Relaxed structures: P63/mmc Pt2Si3(0001) on P63/mmc NiSb(0001)

1 cell of Pt2Si3(0001) on 1 of NiSb(0001), with [2-1-10] along [11-20]; the film is strained by +0.3% and +0.3% in the plane and −0.1% along its normal. The learned potential PET-MAD placed the film on the substrate, for up to three pairs of terminations. DFT then relaxed up to 6 Å on each side of the interface, with the rest of the substrate held and the rest of the film rigid, and the same atoms of each slab alone.

The interface (5 Ni, 4 Pt, 5 Sb and 6 Si atoms), relaxed in r2SCAN+rVV10:
20
Lattice="3.9148 0 0 -1.9574 3.3903 0 0 0 35.84" pbc="T T F"
Sb 1.958 1.128 6.504
Ni -1.956 3.389 7.721
Sb 0.002 2.261 8.915
Ni 1.956 3.389 10.262
Sb 1.957 1.13 11.508
Ni 0 0 12.783
Sb 0.003 2.258 14.051
Ni -1.956 3.389 15.315
Sb 1.956 1.13 16.631
Ni -1.955 3.389 17.815
Si -0.003 2.259 18.922
Pt 1.952 3.388 20.298
Si 1.951 1.129 21.167
Si 3.891 0.009 22.708
Pt 1.926 1.143 23.597
Si 0.006 2.253 24.958
Pt 1.961 1.125 26.317
Si -1.953 3.384 27.054
Si 1.958 1.12 28.797
Pt 1.959 3.381 29.383

The slab of P63/mmc NiSb(0001) alone (5 Ni and 5 Sb atoms), relaxed in r2SCAN+rVV10:
10
Lattice="3.9148 0 0 -1.9574 3.3903 0 0 0 25.6" pbc="T T F"
Sb 1.958 1.128 7.207
Ni -1.956 3.389 8.424
Sb 0.002 2.261 9.618
Ni 1.956 3.389 10.965
Sb 1.957 1.13 12.21
Ni 0 0 13.486
Sb 0.007 2.256 14.786
Ni -1.949 3.386 15.978
Sb 1.942 1.14 17.492
Ni 3.898 0.011 18.442

The strained slab of P63/mmc Pt2Si3(0001) alone (4 Pt and 6 Si atoms), relaxed in r2SCAN+rVV10:
10
Lattice="3.9148 0 0 -1.9574 3.3903 0 0 0 23.04" pbc="T T F"
Si 0.009 2.249 6.63
Pt -1.947 3.378 7.365
Si 1.964 1.12 8.28
Si 1.948 3.388 9.867
Pt 1.938 1.132 10.674
Si -0.006 2.257 12.04
Pt 1.95 1.129 13.399
Si 1.95 3.389 14.136
Si 1.946 1.124 15.879
Pt 1.947 3.385 16.465

The interface (5 Ni, 4 Pt, 5 Sb and 6 Si atoms), relaxed in r2SCAN+rVV10:
20
Lattice="3.9148 0 0 -1.9574 3.3903 0 0 0 36" pbc="T T F"
Sb 1.958 1.128 6.552
Ni -1.956 3.389 7.77
Sb 0.002 2.261 8.963
Ni 1.956 3.389 10.31
Sb 1.957 1.13 11.556
Ni 0 0 12.831
Sb 0.005 2.258 14.1
Ni -1.954 3.389 15.357
Sb 1.956 1.133 16.717
Ni -0.001 0.003 17.881
Pt 1.956 1.134 19.457
Si -0.001 0.003 20.206
Si 1.957 1.132 21.816
Pt -0.002 0.003 22.677
Si 0.003 2.264 23.985
Pt -0.002 0.01 25.382
Si 1.955 1.14 26.221
Si 3.904 0.016 27.783
Pt 1.947 1.147 28.721
Si -0.011 2.277 29.503

The strained slab of P63/mmc Pt2Si3(0001) alone (4 Pt and 6 Si atoms), relaxed in r2SCAN+rVV10:
10
Lattice="3.9148 0 0 -1.9574 3.3903 0 0 0 23.04" pbc="T T F"
Pt 1.945 1.153 6.541
Si -0.004 0.018 7.159
Si 1.946 1.153 8.876
Pt -0.01 0.022 9.63
Si -0.004 2.278 11
Pt -0.002 0.014 12.348
Si 1.955 1.144 13.187
Si -0.011 0.02 14.749
Pt 1.947 1.151 15.687
Si -0.011 2.281 16.469

The interface (5 Ni, 4 Pt, 5 Sb and 6 Si atoms), relaxed in r2SCAN+rVV10:
20
Lattice="3.9148 0 0 -1.9574 3.3903 0 0 0 36" pbc="T T F"
Sb 1.958 1.128 6.5
Ni -1.956 3.389 7.718
Sb 0.002 2.261 8.912
Ni 1.956 3.389 10.258
Sb 1.957 1.13 11.504
Ni 0 0 12.78
Sb -0.01 2.262 14.057
Ni 3.893 0.006 15.324
Sb 1.908 1.145 16.646
Ni 3.82 0.024 17.811
Si 0.148 2.193 19.011
Pt -1.669 3.333 20.242
Si 2.074 1.091 21.413
Pt 1.741 3.22 22.896
Si -0.182 2.097 23.737
Si 1.842 3.213 25.292
Pt -0.115 2.081 26.148
Si 1.834 0.974 27.625
Pt -0.126 2.11 28.863
Si 1.831 3.24 29.528

The strained slab of P63/mmc Pt2Si3(0001) alone (4 Pt and 6 Si atoms), relaxed in r2SCAN+rVV10:
10
Lattice="3.9148 0 0 -1.9574 3.3903 0 0 0 23.04" pbc="T T F"
Si 0.17 2.28 6.541
Pt 0.194 0.033 7.187
Si 2.08 1.126 8.357
Pt 1.657 3.138 9.886
Si -0.272 2.025 10.736
Si 1.744 3.175 12.282
Pt -0.213 2.043 13.139
Si 1.736 0.935 14.616
Pt -0.224 2.071 15.853
Si 1.733 3.201 16.519
